Computed properties of Nb4PdIn (Cmmm)

The starting structure is a guess, made by putting other elements into another crystal's structure, and relaxing or resizing it with learned potentials.

r2SCAN: meta-GGA DFT (VASP), gave the structure
PBEsol: plane-wave DFT (Quantum ESPRESSO), relaxed for itself
PET-OMAD-S: machine-learned potential, relaxed for itself
BEEF-vdW: plane-wave DFT (VASP), at the r2SCAN geometry

Computing times, on virtual CPUs of a shared Intel Xeon server
Method | k-points | One run
r2SCAN (VASP) | 10×8×10 | not given
r2SCAN (GPAW) | 10×8×10 | 6.7 min on 8 CPUs
PBEsol (Quantum ESPRESSO) | 10×8×10 | not given
BEEF-vdW (VASP) | 10×8×10 | not given
SCAN (VASP) | 10×8×10 | not given
PET-OMAD-S | n/a | under 1 s on 1 CPU
One run is the wall time to compute the 6-atom cell from scratch, at fixed geometry with those k-points, plus any analysis of its bands, orbitals and charges, which differs between methods.

BEEF-vdW is a GGA with nonlocal correlation for dispersion forces, fitted with surface chemistry in mind. The density of states is a broadened average over interpolated bands, and can be 20% or more from the value at the Fermi level itself.

The crystal is orthorhombic (Cmmm). Its primitive cell in POSCAR format:
Nb4PdIn
1.0
3.4667 0 0
0 0 4.3974
1.7333 -7.0254 0
Nb Pd In
4 1 1
Direct
0.3331 0 0.3338
0.6669 0 0.6662
0.1703 0.5 0.6594
0.8297 0.5 0.3406
0 0 0
0.5 0.5 0

Property | r2SCAN | PBEsol | PET-OMAD-S | BEEF-vdW
Formation energy (eV/atom) | −0.224 | −0.204 | −0.165 | n/a
Volume per atom (Å³) | 17.85 | 17.35 | 17.38 | n/a
Bulk modulus (GPa) | n/a | n/a | 154 | n/a
Density of states within 0.4 eV of E_F (states/eV per atom) | 0.68 | 0.74 | n/a | 0.76

It has no band gap in r2SCAN, and the states at the Fermi level are mainly Nb d.

At 0 K, PET-OMAD-S finds no imaginary vibration in a supercell of 48 atoms.